Relaxed structures from a DFT study of Mg on Si's site at the 90° Shockley partial in Si (Fd-3m)

They can include metastable forms and reference structures, such as a clean host or a free molecule. Learned potentials proposed many of the starting structures, and made any amorphous part.

The defect in the dipole's cell (MgSi575, charge -1, net moment 1 μB), relaxed in r2SCAN:
576
Lattice="18.8602 -18.9094 0.0129 21.0645 18.9094 -0.0214 0 0 15.3992" pbc="T T T"
Si 19.657 -16.151 0.014
Si 21.841 -15.348 0.018
Si 15.071 -12.991 0.026
Si 21.741 -12.991 0.014
Si 17.292 -12.201 0.018
Si 23.925 -12.162 0.013
Si 17.266 -9.834 0.015
Si 23.9 -9.821 0.009
Si 19.49 -9.051 0.011
Si 19.519 -6.691 0.012
Si 26.127 -6.702 0.002
Si 8.258 -5.88 0.01
Si 15.07 -5.893 0.006
Si 21.746 -5.904 0.008
Si 28.34 -5.935 0.024
Si 28.384 -3.591 0.035
Si 15.167 -3.529 0.004
Si 21.847 -3.545 0.008
Si 3.682 -2.76 0.019
Si 17.44 -2.756 0.005
Si 24.079 -2.758 0
Si 17.736 -0.407 0.013
Si 1.089 0.394 0.027
Si 19.974 0.396 -0.004
Si 20.254 2.746 0.007
Si 7.344 2.79 0.001
Si 13.744 2.893 0.018
Si 22.503 3.54 0.007
Si 15.953 3.604 0.008
Si 29.373 5.817 0.034
Si 16.016 5.939 0.011
Si 22.618 5.898 0.005
Si 18.227 6.708 0.004
Si 24.863 6.673 0.009
Si 31.611 6.688 0.018
Si 24.895 9.04 0.004
Si 11.645 9.06 -0.008
Si 18.249 9.054 0.006
Si 13.85 9.823 0.027
Si 20.459 9.842 -0.001
Si 27.13 9.825 0.016
Si 20.425 12.196 -0.005
Si 27.103 12.201 0.001
Si 16.021 12.94 -0.009
Si 22.633 12.99 -0.005
Si 22.539 15.348 -0.009
Si 18.119 16.105 -0.013
Si 3.352 -0.401 0.079
Si 7.631 0.427 0.071
Si 29.274 3.41 0.062
Si 13.827 12.155 0.061
Si 30.598 -2.849 0.161
Si 13.348 0.611 0.264
Si 31.124 -0.601 0.68
Si 11.134 0.615 1.255
Si 33.351 -0.591 1.651
Si 11.718 -3.425 1.806
Si 10.58 2.866 1.76
Si 16.353 -16.154 1.933
Si 18.545 -15.349 1.943
Si 18.424 -12.991 1.939
Si 25.027 -12.96 1.924
Si 13.89 -12.208 1.939
Si 20.63 -12.201 1.937
Si 13.919 -9.834 1.931
Si 20.596 -9.846 1.934
Si 27.188 -9.821 1.908
Si 22.802 -9.05 1.935
Si 29.406 -9.097 1.928
Si 9.431 -9.034 1.945
Si 16.147 -9.036 1.94
Si 29.401 -6.778 1.935
Si 16.178 -6.668 1.942
Si 22.825 -6.704 1.933
Si 9.432 -6.633 1.931
Si 18.421 -5.896 1.938
Si 25.037 -5.929 1.927
Si 11.686 -5.823 1.87
Si 25.113 -3.585 1.928
Si 4.834 -3.538 1.949
Si 18.521 -3.536 1.941
Si 33.746 -2.886 1.928
Si 14.055 -2.701 1.909
Si 20.77 -2.749 1.932
Si 27.545 -0.489 1.886
Si 21.044 -0.399 1.915
Si 23.313 0.388 1.866
Si 37.719 0.391 1.909
Si 23.613 2.738 1.921
Si 4.085 2.76 1.933
Si 16.965 2.754 1.938
Mg 32.624 3.336 1.899
Si 19.189 3.544 1.935
Si 25.903 3.484 1.919
Si 6.234 3.607 1.905
Si 12.713 3.729 1.922
Si 19.297 5.899 1.931
Si 25.988 5.862 1.924
Si 32.727 5.913 1.933
Si 12.736 6.035 1.932
Si 14.951 6.737 1.936
Si 21.523 6.692 1.93
Si 8.344 6.767 1.863
Si 28.269 9.026 1.939
Si 14.955 9.063 1.947
Si 21.558 9.052 1.928
Si 17.154 9.844 1.931
Si 23.783 9.841 1.927
Si 17.118 12.187 1.928
Si 23.757 12.206 1.924
Si 19.315 12.974 1.924
Si 25.98 13.005 1.927
Si 19.221 15.32 1.915
Si 21.402 16.137 1.915
Si 21.089 18.497 1.924
Si 31.593 -6.01 2.023
Si 27.32 -2.827 1.958
Si 7.057 -2.705 1.957
Si 14.528 -0.374 2.01
Si 4.482 0.413 2
Si 16.745 0.4 1.962
Si 30.193 2.538 2.049
Si 28.251 6.625 1.962
Si 31.574 -3.686 2.092
Si 6.793 -0.34 2.107
Si 29.705 0.276 2.313
Si 11.233 -0.343 3.463
Si 34.296 0.309 3.683
Si 9.471 3.683 3.695
Si 15.065 -13 3.847
Si 26.089 -9.074 3.841
Si 12.774 -9.026 3.846
Si 12.792 -6.629 3.827
Si 10.658 -2.649 3.755
Si 24.28 -0.41 3.831
Si 36.59 -0.44 3.785
Si 1.109 0.401 3.845
Si 26.493 0.362 3.784
Si 13.685 2.781 3.828
Si 22.516 3.536 3.848
Si 9.452 6.007 3.765
Si 24.876 6.678 3.846
Si 31.604 6.688 3.845
Si 24.912 9.055 3.848
Si 27.146 12.249 3.848
Si 22.623 12.98 3.847
Si 22.522 15.337 3.841
Si 18.119 16.127 3.837
Si 19.664 -16.148 3.869
Si 21.845 -15.343 3.87
Si 21.737 -12.992 3.863
Si 17.289 -12.211 3.861
Si 23.928 -12.196 3.858
Si 23.891 -9.854 3.857
Si 10.531 -9.839 3.887
Si 17.266 -9.845 3.858
Si 19.49 -9.06 3.86
Si 19.521 -6.7 3.858
Si 26.09 -6.748 3.852
Si 28.306 -6.047 3.857
Si 15.054 -5.866 3.865
Si 21.744 -5.907 3.858
Si 8.321 -5.8 3.866
Si 28.322 -3.742 3.866
Si 21.843 -3.552 3.855
Si 34.818 -3.611 3.877
Si 15.126 -3.491 3.871
Si 8.308 -3.387 3.855
Si 3.657 -2.769 3.865
Si 24.067 -2.765 3.852
Si 17.42 -2.742 3.868
Si 3.339 -0.408 3.87
Si 17.721 -0.394 3.923
Si 13.43 0.424 3.901
Si 19.991 0.394 3.874
Si 34.145 2.638 3.935
Si 20.267 2.746 3.857
Si 26.933 2.701 3.909
Si 7.299 2.892 3.857
Si 36.282 3.541 3.852
Si 15.901 3.552 3.858
Si 29.363 5.812 3.91
Si 15.993 5.904 3.861
Si 22.629 5.9 3.85
Si 18.209 6.685 3.854
Si 11.644 6.772 3.853
Si 18.239 9.035 3.852
Si 11.64 9.091 3.86
Si 13.858 9.815 3.879
Si 20.448 9.831 3.854
Si 27.152 9.856 3.856
Si 13.842 12.137 3.91
Si 20.417 12.186 3.851
Si 16.02 12.956 3.862
Si 30.457 -2.88 4.029
Si 29.245 3.404 3.98
Si 7.705 0.602 4.124
Si 29.887 -0.635 4.527
Si 9.908 0.607 5.124
Si 27.68 -0.625 5.527
Si 10.449 2.851 5.627
Si 11.709 -3.433 5.741
Si 33.412 -0.439 5.707
Si 37.71 0.395 5.703
Si 8.359 6.747 5.715
Si 21.111 18.506 5.744
Si 16.354 -16.151 5.798
Si 18.549 -15.353 5.804
Si 18.42 -12.994 5.789
Si 25.025 -12.945 5.797
Si 13.941 -12.209 5.778
Si 20.627 -12.206 5.789
Si 20.591 -9.851 5.788
Si 13.913 -9.831 5.768
Si 27.195 -9.831 5.761
Si 22.797 -9.061 5.782
Si 29.401 -9.069 5.796
Si 9.421 -9.021 5.803
Si 16.149 -9.05 5.781
Si 16.179 -6.682 5.779
Si 22.816 -6.716 5.784
Si 29.397 -6.748 5.804
Si 9.427 -6.629 5.797
Si 31.602 -6.008 5.846
Si 18.423 -5.907 5.782
Si 25.026 -5.948 5.778
Si 11.68 -5.829 5.765
Si 4.819 -3.554 5.781
Si 25.084 -3.614 5.781
Si 18.528 -3.549 5.781
Si 27.292 -2.906 5.772
Si 20.776 -2.755 5.782
Si 33.699 -2.801 5.782
Si 7.027 -2.708 5.772
Si 14.016 -2.694 5.819
Si 21.055 -0.405 5.795
Si 4.321 0.407 5.822
Si 16.586 0.406 5.847
Si 23.29 0.398 5.779
Si 16.952 2.748 5.786
Si 23.571 2.749 5.796
Si 4.087 2.772 5.784
Si 19.186 3.537 5.779
Si 25.832 3.524 5.802
Si 32.858 3.511 5.757
Si 6.242 3.629 5.801
Si 12.66 3.583 5.754
Si 12.704 5.928 5.763
Si 19.295 5.895 5.779
Si 25.97 5.89 5.785
Si 32.78 5.889 5.753
Si 14.916 6.695 5.786
Si 21.524 6.683 5.777
Si 28.232 6.657 5.803
Si 14.938 9.034 5.801
Si 21.557 9.043 5.776
Si 28.258 9.047 5.79
Si 17.145 9.815 5.777
Si 23.783 9.829 5.775
Si 17.121 12.156 5.773
Si 23.752 12.195 5.77
Si 19.308 12.98 5.774
Si 25.973 12.991 5.772
Si 19.22 15.336 5.769
Si 21.406 16.143 5.767
Si 31.575 -3.688 5.898
Si 6.528 -0.374 5.884
Si 14.264 -0.334 5.948
Si 30.623 2.677 5.86
Si 31.223 0.37 6.156
Si 9.815 -0.373 7.309
Si 26.772 0.328 7.542
Si 10.407 -2.681 7.598
Si 24.449 -0.413 7.643
Si 34.515 0.373 7.591
Si 9.471 3.676 7.586
Si 9.445 5.998 7.642
Si 19.665 -16.149 7.728
Si 21.848 -15.346 7.725
Si 15.072 -12.996 7.711
Si 21.743 -12.989 7.714
Si 17.294 -12.204 7.716
Si 23.927 -12.161 7.713
Si 10.547 -9.866 7.715
Si 17.262 -9.838 7.712
Si 23.902 -9.819 7.71
Si 12.784 -9.056 7.697
Si 19.488 -9.053 7.712
Si 26.109 -9.039 7.687
Si 12.812 -6.669 7.676
Si 19.519 -6.693 7.712
Si 26.129 -6.7 7.702
Si 8.255 -5.874 7.718
Si 15.068 -5.898 7.706
Si 21.746 -5.903 7.71
Si 28.342 -5.933 7.725
Si 28.385 -3.589 7.732
Si 34.806 -3.636 7.683
Si 8.182 -3.504 7.703
Si 15.165 -3.532 7.705
Si 21.85 -3.544 7.711
Si 3.681 -2.759 7.721
Si 17.438 -2.758 7.706
Si 24.085 -2.756 7.703
Si 17.733 -0.409 7.715
Si 36.726 -0.409 7.657
Si 1.089 0.395 7.73
Si 19.97 0.395 7.699
Si 20.246 2.745 7.713
Si 27.022 2.691 7.666
Si 34.014 2.709 7.701
Si 7.349 2.791 7.699
Si 13.742 2.893 7.716
Si 29.339 3.426 7.738
Si 22.492 3.54 7.718
Si 36.23 3.548 7.693
Si 15.95 3.604 7.707
Si 29.364 5.825 7.719
Si 16.015 5.939 7.71
Si 22.617 5.898 7.708
Si 31.614 6.638 7.693
Si 11.648 6.739 7.684
Si 18.226 6.708 7.704
Si 24.863 6.675 7.711
Si 24.893 9.042 7.707
Si 11.646 9.061 7.692
Si 18.249 9.054 7.705
Si 13.851 9.824 7.727
Si 20.457 9.845 7.7
Si 27.129 9.824 7.716
Si 20.423 12.2 7.698
Si 27.103 12.201 7.703
Si 16.022 12.939 7.689
Si 22.632 12.992 7.696
Si 22.537 15.351 7.693
Si 18.103 16.134 7.686
Si 3.353 -0.4 7.782
Si 7.632 0.429 7.771
Si 13.828 12.156 7.76
Si 30.599 -2.854 7.857
Si 13.347 0.612 7.963
Si 31.137 -0.606 8.351
Si 11.134 0.616 8.954
Si 33.343 -0.601 9.357
Si 11.717 -3.426 9.506
Si 10.58 2.867 9.46
Si 16.324 -16.146 9.639
Si 18.529 -15.346 9.642
Si 18.425 -12.989 9.639
Si 25.03 -12.958 9.623
Si 13.899 -12.26 9.639
Si 20.633 -12.198 9.637
Si 13.891 -9.866 9.631
Si 20.599 -9.842 9.634
Si 27.191 -9.819 9.608
Si 16.132 -9.065 9.64
Si 29.408 -9.096 9.627
Si 9.434 -9.047 9.646
Si 22.807 -9.043 9.635
Si 29.403 -6.777 9.635
Si 16.165 -6.688 9.642
Si 22.835 -6.693 9.633
Si 9.434 -6.639 9.632
Si 18.412 -5.909 9.638
Si 25.051 -5.91 9.627
Si 11.685 -5.826 9.57
Si 25.141 -3.559 9.629
Si 4.835 -3.537 9.648
Si 18.516 -3.546 9.641
Si 33.747 -2.894 9.626
Si 20.767 -2.754 9.632
Si 14.054 -2.703 9.609
Si 21.043 -0.402 9.615
Si 27.612 -0.429 9.587
Si 23.315 0.386 9.566
Si 37.709 0.401 9.612
Si 23.619 2.736 9.621
Si 4.098 2.762 9.632
Si 16.957 2.754 9.638
Si 32.734 3.384 9.627
Si 19.179 3.545 9.635
Si 25.918 3.484 9.619
Si 6.244 3.61 9.604
Si 12.713 3.729 9.622
Si 32.719 5.801 9.623
Si 19.295 5.9 9.631
Si 25.992 5.862 9.624
Si 12.736 6.036 9.632
Si 14.951 6.737 9.636
Si 21.521 6.694 9.63
Si 8.346 6.768 9.563
Si 28.269 9.023 9.64
Si 14.955 9.064 9.647
Si 21.556 9.053 9.627
Si 17.155 9.844 9.63
Si 23.78 9.843 9.628
Si 17.118 12.186 9.627
Si 23.756 12.208 9.624
Si 19.31 12.986 9.622
Si 25.979 13.006 9.627
Si 19.209 15.338 9.613
Si 21.395 16.141 9.615
Si 21.082 18.501 9.624
Si 31.595 -6.009 9.723
Si 27.358 -2.787 9.659
Si 7.055 -2.699 9.656
Si 14.525 -0.375 9.71
Si 4.486 0.415 9.7
Si 16.741 0.399 9.662
Si 30.382 2.646 9.734
Si 28.257 6.622 9.663
Si 31.573 -3.683 9.793
Si 6.795 -0.336 9.807
Si 29.812 0.336 10.023
Si 11.232 -0.342 11.162
Si 34.251 0.336 11.38
Si 9.474 3.683 11.396
Si 26.092 -9.07 11.54
Si 12.776 -9.035 11.55
Si 12.79 -6.634 11.526
Si 24.075 -2.761 11.549
Si 10.657 -2.648 11.453
Si 24.294 -0.407 11.526
Si 36.567 -0.417 11.485
Si 1.111 0.403 11.541
Si 26.513 0.368 11.479
Si 33.984 2.704 11.531
Si 13.683 2.781 11.529
Si 22.509 3.537 11.539
Si 36.216 3.528 11.541
Si 22.629 5.9 11.547
Si 9.453 6.007 11.465
Si 24.878 6.679 11.546
Si 24.911 9.055 11.545
Si 20.415 12.187 11.545
Si 27.147 12.248 11.546
Si 22.621 12.982 11.546
Si 22.52 15.338 11.538
Si 18.107 16.143 11.539
Si 19.675 -16.146 11.554
Si 21.854 -15.34 11.561
Si 15.065 -13.014 11.562
Si 21.739 -12.99 11.562
Si 17.29 -12.216 11.562
Si 23.931 -12.193 11.557
Si 10.546 -9.875 11.569
Si 17.263 -9.85 11.56
Si 23.894 -9.85 11.556
Si 19.488 -9.062 11.559
Si 19.521 -6.702 11.557
Si 26.095 -6.742 11.551
Si 28.31 -6.041 11.556
Si 15.052 -5.872 11.565
Si 21.745 -5.906 11.556
Si 8.319 -5.795 11.559
Si 28.331 -3.733 11.566
Si 21.848 -3.551 11.553
Si 34.816 -3.617 11.576
Si 15.124 -3.495 11.57
Si 8.307 -3.383 11.551
Si 3.656 -2.769 11.563
Si 17.417 -2.745 11.566
Si 3.34 -0.408 11.567
Si 17.718 -0.396 11.621
Si 13.428 0.425 11.601
Si 19.988 0.394 11.571
Si 20.261 2.746 11.551
Si 26.987 2.696 11.583
Si 7.303 2.894 11.558
Si 15.898 3.553 11.559
Si 29.36 5.816 11.623
Si 15.992 5.904 11.56
Si 31.615 6.625 11.57
Si 18.207 6.686 11.554
Si 11.645 6.772 11.553
Si 18.238 9.036 11.552
Si 11.64 9.091 11.56
Si 13.858 9.815 11.579
Si 20.447 9.833 11.551
Si 27.151 9.854 11.556
Si 13.841 12.137 11.611
Si 16.021 12.951 11.561
Si 30.464 -2.869 11.731
Si 29.334 3.417 11.696
Si 7.706 0.603 11.824
Si 29.91 -0.615 12.24
Si 9.909 0.607 12.825
Si 27.69 -0.617 13.228
Si 10.448 2.85 13.329
Si 11.708 -3.433 13.438
Si 33.407 -0.457 13.406
Si 37.712 0.393 13.401
Si 8.358 6.746 13.414
Si 21.112 18.505 13.437
Si 16.36 -16.15 13.467
Si 18.553 -15.353 13.473
Si 18.42 -12.995 13.49
Si 25.025 -12.945 13.496
Si 13.943 -12.209 13.49
Si 20.627 -12.205 13.488
Si 13.914 -9.832 13.475
Si 20.592 -9.85 13.486
Si 27.195 -9.832 13.46
Si 22.798 -9.059 13.48
Si 29.4 -9.07 13.495
Si 9.422 -9.024 13.481
Si 16.15 -9.05 13.483
Si 16.179 -6.682 13.479
Si 22.818 -6.714 13.482
Si 29.395 -6.749 13.504
Si 9.427 -6.632 13.478
Si 31.599 -6.009 13.545
Si 18.423 -5.907 13.481
Si 25.028 -5.945 13.476
Si 11.679 -5.829 13.463
Si 4.819 -3.554 13.479
Si 25.089 -3.61 13.479
Si 18.528 -3.549 13.479
Si 27.299 -2.9 13.471
Si 20.777 -2.754 13.478
Si 33.698 -2.812 13.479
Si 7.027 -2.708 13.469
Si 14.016 -2.694 13.518
Si 21.056 -0.405 13.488
Si 4.321 0.407 13.519
Si 16.586 0.406 13.545
Si 23.291 0.398 13.469
Si 16.952 2.748 13.485
Si 23.577 2.749 13.472
Si 4.087 2.771 13.48
Si 19.186 3.537 13.477
Si 25.842 3.521 13.47
Si 32.881 3.5 13.515
Si 6.242 3.629 13.5
Si 12.659 3.583 13.456
Si 12.704 5.928 13.463
Si 19.295 5.896 13.477
Si 25.973 5.888 13.481
Si 32.786 5.88 13.504
Si 14.916 6.695 13.486
Si 21.524 6.683 13.474
Si 28.235 6.655 13.522
Si 14.937 9.034 13.501
Si 21.557 9.043 13.473
Si 28.259 9.045 13.488
Si 17.145 9.815 13.478
Si 23.783 9.829 13.473
Si 17.121 12.156 13.474
Si 23.752 12.194 13.467
Si 19.309 12.977 13.468
Si 25.973 12.99 13.47
Si 19.222 15.331 13.458
Si 21.407 16.142 13.464
Si 31.571 -3.689 13.603
Si 6.528 -0.374 13.582
Si 14.264 -0.334 13.646
Si 30.639 2.681 13.623
Si 31.232 0.37 13.891
Si 9.814 -0.374 15.009
Si 26.756 0.326 15.24
Si 10.407 -2.682 15.296
Si 24.44 -0.414 15.337
Si 34.566 0.32 15.264
Si 34.177 2.628 15.332
Si 26.984 2.694 15.347
Si 9.467 3.675 15.287
Si 9.443 5.997 15.342
Si 10.534 -9.839 15.398
Si 12.783 -9.048 15.4
Si 26.107 -9.041 15.386
Si 12.814 -6.665 15.374
Si 34.809 -3.635 15.385
Si 8.183 -3.509 15.398
Si 36.758 -0.451 15.354
Si 36.297 3.552 15.37
Si 11.647 6.739 15.383
